Relaxed structures from a DFT study of HCOOH adsorbed on α-cristobalite SiO2(101) with 4.9 Si-CH3 per nm²

They can include metastable forms and reference structures, such as a clean host or a free molecule. Learned potentials proposed many of the starting structures, and made any amorphous part.

A slab (C9H34O58Si32), relaxed in r2SCAN+rVV10 with the first 40 atoms held:
133
Lattice="12.8567 0 0 -2.0524 12.6918 0 0 0 26" pbc="T T F"
H 7.08 2.814 5
H 3.353 5.987 5
H -0.375 9.16 5
H 8.755 12.333 5
H 1.73 0.184 5.474
H 10.859 3.357 5.474
H 7.132 6.53 5.474
H 3.405 9.703 5.474
O 5.86 1.102 6.332
O 2.133 4.275 6.332
O 11.262 7.448 6.332
O 7.535 10.621 6.332
Si 6.589 2.542 6.355
Si 2.862 5.715 6.355
Si -0.866 8.888 6.355
Si 8.264 12.061 6.355
Si 2.254 0.294 6.843
O 9.267 0.518 6.773
Si 11.383 3.467 6.843
O 5.539 3.691 6.773
Si 7.656 6.64 6.843
O 1.812 6.864 6.773
Si 3.929 9.813 6.843
O 10.941 10.037 6.773
O 0 2.816 6.898
O 9.129 5.989 6.898
O 5.402 9.162 6.898
O 1.675 12.335 6.898
Si 5.232 0.017 7.345
O 2.383 1.84 7.29
Si 1.505 3.19 7.345
O 11.512 5.013 7.29
Si 10.634 6.363 7.345
O 7.785 8.186 7.29
Si 6.907 9.536 7.345
O 4.058 11.358 7.29
O 7.806 2.577 7.414
O 4.078 5.75 7.414
O 0.351 8.923 7.414
O 9.48 12.096 7.414
Si 9.103 1.72 7.841
Si 5.375 4.893 7.842
Si 1.648 8.065 7.84
Si 10.777 11.239 7.841
O 10.408 2.673 7.865
O 6.68 5.846 7.864
O 2.953 9.018 7.864
O -0.774 12.19 7.867
O 5.28 0.636 8.84
O 1.539 3.809 8.841
O 10.687 6.978 8.839
O 6.947 10.158 8.838
O 8.896 1.118 9.32
O 5.166 4.298 9.324
O 1.433 7.464 9.318
O 10.569 10.646 9.331
Si 4.739 0.369 10.336
Si 1.011 3.55 10.345
Si 10.159 6.722 10.34
Si 6.419 9.897 10.338
O 1.925 11.638 10.349
O 0.257 2.122 10.372
O 9.382 5.311 10.385
O 5.679 8.466 10.382
O 9.14 7.915 10.733
O 11.003 0.598 10.837
Si 9.542 1.285 10.79
O 3.71 1.538 10.757
O 7.281 3.772 10.823
Si 5.817 4.451 10.793
O -0.016 4.715 10.78
O 3.559 6.945 10.803
Si 2.092 7.621 10.783
Si -1.63 10.814 10.792
O 5.388 11.061 10.765
O -0.176 10.125 10.854
O 9.702 2.84 11.206
O 5.971 6.004 11.226
O 2.25 9.178 11.198
O -1.491 12.358 11.242
Si 5.039 7.331 11.35
Si 1.329 10.507 11.348
O 5.945 0.394 11.417
Si 12.489 1.002 11.363
O 2.232 3.578 11.408
Si 8.768 4.163 11.353
O 11.367 6.761 11.412
O 7.646 9.946 11.397
O 8.563 0.548 11.84
O 4.848 3.701 11.841
O 1.132 6.877 11.84
Si 8.942 9.077 11.841
Si 3.546 2.731 11.85
Si -0.175 5.916 11.872
O 10.25 10.07 11.87
Si 5.221 12.255 11.856
C 12.414 1.574 13.114
C 8.69 4.702 13.116
C 4.936 7.892 13.105
C 1.312 11.075 13.102
H 11.572 2.259 13.238
H 4.101 8.586 13.218
H 7.838 5.369 13.261
H 0.458 11.731 13.28
H 0.461 2.102 13.42
H 9.587 5.232 13.437
H 5.84 8.4 13.443
H 2.215 11.628 13.363
C 8.742 8.406 13.54
H 10.761 10.425 13.549
C 3.369 2.085 13.565
C -0.352 5.302 13.594
H 7.956 7.652 13.571
C 5.069 11.613 13.574
H 2.568 1.351 13.651
H 11.702 4.572 13.699
H 4.29 10.858 13.673
H 12.267 0.729 13.789
H 8.551 3.837 13.769
H 4.754 7.041 13.764
H 1.227 10.216 13.771
H 4.3 1.605 13.875
H 0.578 4.827 13.913
H 9.674 7.94 13.87
H 6.016 11.159 13.876
H 3.164 2.9 14.264
H -0.551 6.143 14.263
H 8.486 9.193 14.253
H 4.852 12.424 14.272
O 10.955 10.75 14.461
O -0.901 8.74 14.691
C -1.229 9.813 15.126
H -1.006 10.161 16.145

A slab (C9H34O58Si32), relaxed in r2SCAN+rVV10 with the first 40 atoms held:
133
Lattice="12.8567 0 0 -2.0524 12.6918 0 0 0 26" pbc="T T F"
H 7.08 2.814 5
H 3.353 5.987 5
H -0.375 9.16 5
H 8.755 12.333 5
H 1.73 0.184 5.474
H 10.859 3.357 5.474
H 7.132 6.53 5.474
H 3.405 9.703 5.474
O 5.86 1.102 6.332
O 2.133 4.275 6.332
O 11.262 7.448 6.332
O 7.535 10.621 6.332
Si 6.589 2.542 6.355
Si 2.862 5.715 6.355
Si -0.866 8.888 6.355
Si 8.264 12.061 6.355
Si 2.254 0.294 6.843
O 9.267 0.518 6.773
Si 11.383 3.467 6.843
O 5.539 3.691 6.773
Si 7.656 6.64 6.843
O 1.812 6.864 6.773
Si 3.929 9.813 6.843
O 10.941 10.037 6.773
O 0 2.816 6.898
O 9.129 5.989 6.898
O 5.402 9.162 6.898
O 1.675 12.335 6.898
Si 5.232 0.017 7.345
O 2.383 1.84 7.29
Si 1.505 3.19 7.345
O 11.512 5.013 7.29
Si 10.634 6.363 7.345
O 7.785 8.186 7.29
Si 6.907 9.536 7.345
O 4.058 11.358 7.29
O 7.806 2.577 7.414
O 4.078 5.75 7.414
O 0.351 8.923 7.414
O 9.48 12.096 7.414
Si 9.103 1.72 7.84
Si 5.376 4.893 7.842
Si 1.648 8.066 7.842
Si 10.778 11.239 7.842
O 10.409 2.672 7.865
O 6.681 5.845 7.866
O 2.953 9.018 7.864
O -0.774 12.192 7.865
O 5.281 0.635 8.84
O 1.541 3.811 8.838
O 10.684 6.995 8.835
O 6.938 10.145 8.844
O 8.886 1.123 9.319
O 5.177 4.289 9.328
O 1.441 7.465 9.322
O 10.568 10.646 9.325
Si 4.75 0.357 10.337
Si 1.026 3.544 10.341
O 9.396 5.281 10.316
Si 10.146 6.712 10.328
Si 6.413 9.882 10.349
O 0.297 2.108 10.395
O 5.663 8.454 10.39
O 1.955 11.619 10.364
O 3.697 1.513 10.749
O 11.014 0.598 10.796
Si 9.549 1.277 10.782
Si 5.833 4.446 10.791
O -0.013 4.696 10.777
O 3.549 6.934 10.832
Si 2.088 7.617 10.794
O 9.107 7.866 10.767
O -0.171 10.117 10.819
Si -1.638 10.79 10.795
O 5.388 11.054 10.776
O 7.298 3.777 10.862
O 9.714 2.83 11.208
O 5.951 5.988 11.244
O 2.243 9.168 11.226
O -1.491 12.34 11.243
Si 8.806 4.17 11.34
Si 1.318 10.498 11.349
O 5.961 0.412 11.411
Si 12.493 0.98 11.355
O 2.27 3.607 11.381
O 11.351 6.731 11.409
Si 5.031 7.328 11.377
O 7.638 9.92 11.407
O 8.583 0.534 11.837
Si 3.539 2.706 11.835
O 4.897 3.624 11.844
O 1.11 6.875 11.84
O 10.254 10.028 11.84
Si -0.183 5.897 11.86
Si 8.947 9.065 11.855
Si 5.228 12.256 11.86
C 12.364 1.547 13.107
C 8.819 4.789 13.079
C 4.957 7.884 13.13
C 1.237 11.071 13.099
H 11.501 2.209 13.209
H 0.447 11.817 13.208
H 5.933 3.103 13.26
H 7.908 5.352 13.29
H 9.666 5.45 13.265
H 4.089 8.53 13.277
H 0.385 2.096 13.447
H 5.843 8.448 13.426
H 2.171 11.52 13.439
C 3.315 2.07 13.547
H 2.424 1.447 13.623
C -0.348 5.265 13.58
C 8.763 8.436 13.575
C 5.054 11.636 13.583
H 11.722 4.517 13.678
H 7.966 7.699 13.667
H 4.278 10.877 13.678
H 12.212 0.695 13.773
H 4.17 1.461 13.848
H 8.873 3.955 13.782
H 4.864 7.023 13.796
H 1.002 10.233 13.759
H 0.594 4.808 13.891
H 9.695 7.968 13.899
H 5.997 11.191 13.909
O 6.415 2.805 14.067
H 3.221 2.896 14.256
H -0.564 6.081 14.273
H 8.548 9.259 14.26
H 4.82 12.462 14.258
O 5.618 4.745 14.9
C 6.238 3.721 15.018
H 6.747 3.408 15.942

A slab (C9H34O58Si32), relaxed in r2SCAN+rVV10 with the first 40 atoms held:
133
Lattice="12.8567 0 0 -2.0524 12.6918 0 0 0 26" pbc="T T F"
H 7.08 2.814 5
H 3.353 5.987 5
H -0.375 9.16 5
H 8.755 12.333 5
H 1.73 0.184 5.474
H 10.859 3.357 5.474
H 7.132 6.53 5.474
H 3.405 9.703 5.474
O 5.86 1.102 6.332
O 2.133 4.275 6.332
O 11.262 7.448 6.332
O 7.535 10.621 6.332
Si 6.589 2.542 6.355
Si 2.862 5.715 6.355
Si -0.866 8.888 6.355
Si 8.264 12.061 6.355
Si 2.254 0.294 6.843
O 9.267 0.518 6.773
Si 11.383 3.467 6.843
O 5.539 3.691 6.773
Si 7.656 6.64 6.843
O 1.812 6.864 6.773
Si 3.929 9.813 6.843
O 10.941 10.037 6.773
O 0 2.816 6.898
O 9.129 5.989 6.898
O 5.402 9.162 6.898
O 1.675 12.335 6.898
Si 5.232 0.017 7.345
O 2.383 1.84 7.29
Si 1.505 3.19 7.345
O 11.512 5.013 7.29
Si 10.634 6.363 7.345
O 7.785 8.186 7.29
Si 6.907 9.536 7.345
O 4.058 11.358 7.29
O 7.806 2.577 7.414
O 4.078 5.75 7.414
O 0.351 8.923 7.414
O 9.48 12.096 7.414
Si 9.102 1.72 7.844
Si 5.375 4.893 7.839
Si 1.648 8.066 7.841
Si 10.778 11.238 7.84
O 10.409 2.67 7.867
O 6.68 5.846 7.864
O 2.954 9.019 7.864
O -0.774 12.191 7.865
O 5.272 0.638 8.838
O 1.552 3.805 8.842
O 10.673 6.987 8.839
O 6.967 10.145 8.841
O 8.895 1.132 9.337
O 5.158 4.289 9.315
O 1.437 7.472 9.323
O 10.565 10.637 9.319
Si 4.745 0.38 10.341
Si 1.021 3.538 10.343
Si 10.149 6.71 10.341
Si 6.432 9.896 10.34
O 0.258 2.115 10.36
O 9.409 5.276 10.354
O 5.647 8.49 10.393
O 1.949 11.642 10.382
O 5.424 11.098 10.722
Si 9.548 1.294 10.801
O 3.72 1.546 10.771
O 7.278 3.774 10.8
Si 5.815 4.458 10.778
O -0.009 4.708 10.764
O 3.553 6.942 10.817
Si 2.091 7.625 10.79
O 9.109 7.865 10.783
O -0.166 10.117 10.809
Si -1.632 10.791 10.783
O 11.005 0.609 10.856
O 5.982 6.016 11.183
O 2.25 9.178 11.223
O -1.484 12.344 11.211
O 9.68 2.835 11.266
Si 8.754 4.175 11.349
Si 5.04 7.329 11.349
O 5.973 0.422 11.397
Si 12.51 0.988 11.357
O 2.226 3.564 11.424
O 11.364 6.747 11.409
O 7.641 9.924 11.416
Si 1.317 10.505 11.352
O 4.842 3.732 11.836
O 1.122 6.88 11.842
O 10.261 10.039 11.835
Si 5.214 12.247 11.843
O 8.58 0.541 11.88
Si 3.558 2.739 11.867
Si -0.175 5.903 11.853
Si 8.957 9.074 11.861
C 12.477 1.556 13.108
C 8.629 4.795 13.077
H 7.968 5.664 13.088
C 4.961 7.84 13.121
C 1.221 11.062 13.107
H 11.689 2.297 13.246
H 0.388 11.759 13.224
H 4.082 8.464 13.29
H 0.564 2.009 13.412
H 5.837 8.406 13.439
H 2.127 11.567 13.445
H 9.587 5.097 13.499
H 4.266 10.737 13.514
C 5.007 11.537 13.526
H 9.013 1.001 13.564
C 3.428 2.107 13.589
C -0.347 5.266 13.572
C 8.79 8.473 13.593
H 2.682 1.321 13.697
H 8.179 4.035 13.718
H 11.704 4.539 13.666
H 7.941 7.804 13.731
H 12.262 0.722 13.78
H 4.873 6.958 13.761
H 1.038 10.21 13.766
H 4.397 1.707 13.897
H 0.581 4.778 13.878
H 9.694 7.935 13.885
H 5.949 11.111 13.88
H 4.681 12.3 14.235
H 3.175 2.918 14.276
H -0.54 6.085 14.268
H 8.67 9.32 14.273
O 9.359 1.197 14.468
O 7.266 1.953 14.831
C 8.39 1.732 15.202
H 8.761 1.953 16.214

A slab (C9H34O58Si32), relaxed in r2SCAN+rVV10 with the first 40 atoms held:
133
Lattice="12.8567 0 0 -2.0524 12.6918 0 0 0 26" pbc="T T F"
H 7.08 2.814 5
H 3.353 5.987 5
H -0.375 9.16 5
H 8.755 12.333 5
H 1.73 0.184 5.474
H 10.859 3.357 5.474
H 7.132 6.53 5.474
H 3.405 9.703 5.474
O 5.86 1.102 6.332
O 2.133 4.275 6.332
O 11.262 7.448 6.332
O 7.535 10.621 6.332
Si 6.589 2.542 6.355
Si 2.862 5.715 6.355
Si -0.866 8.888 6.355
Si 8.264 12.061 6.355
Si 2.254 0.294 6.843
O 9.267 0.518 6.773
Si 11.383 3.467 6.843
O 5.539 3.691 6.773
Si 7.656 6.64 6.843
O 1.812 6.864 6.773
Si 3.929 9.813 6.843
O 10.941 10.037 6.773
O 0 2.816 6.898
O 9.129 5.989 6.898
O 5.402 9.162 6.898
O 1.675 12.335 6.898
Si 5.232 0.017 7.345
O 2.383 1.84 7.29
Si 1.505 3.19 7.345
O 11.512 5.013 7.29
Si 10.634 6.363 7.345
O 7.785 8.186 7.29
Si 6.907 9.536 7.345
O 4.058 11.358 7.29
O 7.806 2.577 7.414
O 4.078 5.75 7.414
O 0.351 8.923 7.414
O 9.48 12.096 7.414
Si 9.104 1.72 7.843
Si 5.377 4.893 7.842
Si 1.648 8.066 7.841
Si 10.777 11.238 7.841
O 10.409 2.672 7.866
O 6.68 5.849 7.864
O 2.954 9.018 7.865
O -0.774 12.191 7.865
O 5.269 0.633 8.842
O 1.538 3.793 8.847
O 10.674 7.005 8.831
O 6.963 10.141 8.841
O 8.893 1.136 9.334
O 5.186 4.291 9.323
O 1.43 7.469 9.32
O 10.558 10.641 9.321
Si 4.706 0.378 10.333
Si 0.985 3.541 10.343
O 9.37 5.3 10.306
Si 10.127 6.729 10.322
Si 6.41 9.902 10.334
O 0.205 2.128 10.379
O 5.611 8.504 10.394
O 1.889 11.65 10.358
O 3.696 1.563 10.747
O -0.031 4.728 10.747
O 5.413 11.119 10.697
Si 9.519 1.313 10.81
Si 5.805 4.474 10.803
O 3.528 6.947 10.838
Si 2.067 7.633 10.793
O 9.091 7.886 10.768
O -0.201 10.118 10.84
Si -1.661 10.804 10.794
O 10.962 0.602 10.893
O 7.27 3.797 10.896
O 9.676 2.861 11.244
O 5.961 6.034 11.202
O 2.227 9.189 11.211
O -1.514 12.358 11.216
Si 1.291 10.513 11.349
O 5.907 0.39 11.422
Si 12.469 0.995 11.382
O 2.19 3.567 11.427
Si 8.774 4.215 11.354
O 11.33 6.751 11.404
Si 5.014 7.345 11.361
O 7.607 9.928 11.421
O 4.807 3.744 11.836
Si -0.204 5.911 11.848
O 1.087 6.897 11.842
O 10.222 10.058 11.841
Si 5.184 12.249 11.831
O 8.488 0.617 11.864
Si 3.527 2.745 11.854
Si 8.928 9.082 11.859
C 12.441 1.551 13.136
C 8.825 4.871 13.084
H 9.425 5.78 13.145
C 4.94 7.859 13.132
C 1.233 11.076 13.104
H 0.411 11.782 13.237
H 7.961 1.722 13.273
H 11.606 2.231 13.307
H 4.063 8.486 13.302
H 0.502 2.063 13.426
H 7.821 5.104 13.441
H 2.152 11.57 13.422
H 5.82 8.416 13.451
H 4.317 10.699 13.518
C 5.03 11.523 13.514
C 3.397 2.094 13.569
H 11.645 4.558 13.65
C -0.388 5.266 13.56
C 8.742 8.47 13.585
H 2.619 1.339 13.677
H 7.968 7.708 13.677
H 12.297 0.699 13.805
H 9.268 4.144 13.765
H 4.844 6.976 13.768
H 1.054 10.226 13.767
H 5.996 11.134 13.843
H 4.351 1.647 13.857
H 0.529 4.757 13.865
H 9.683 8.042 13.935
O 7.47 2.079 14.049
H 8.489 9.3 14.249
H 4.696 12.266 14.239
H 3.186 2.905 14.27
H -0.566 6.084 14.261
O 9.477 1.847 15.049
C 8.308 2.126 15.084
H 7.777 2.468 15.984
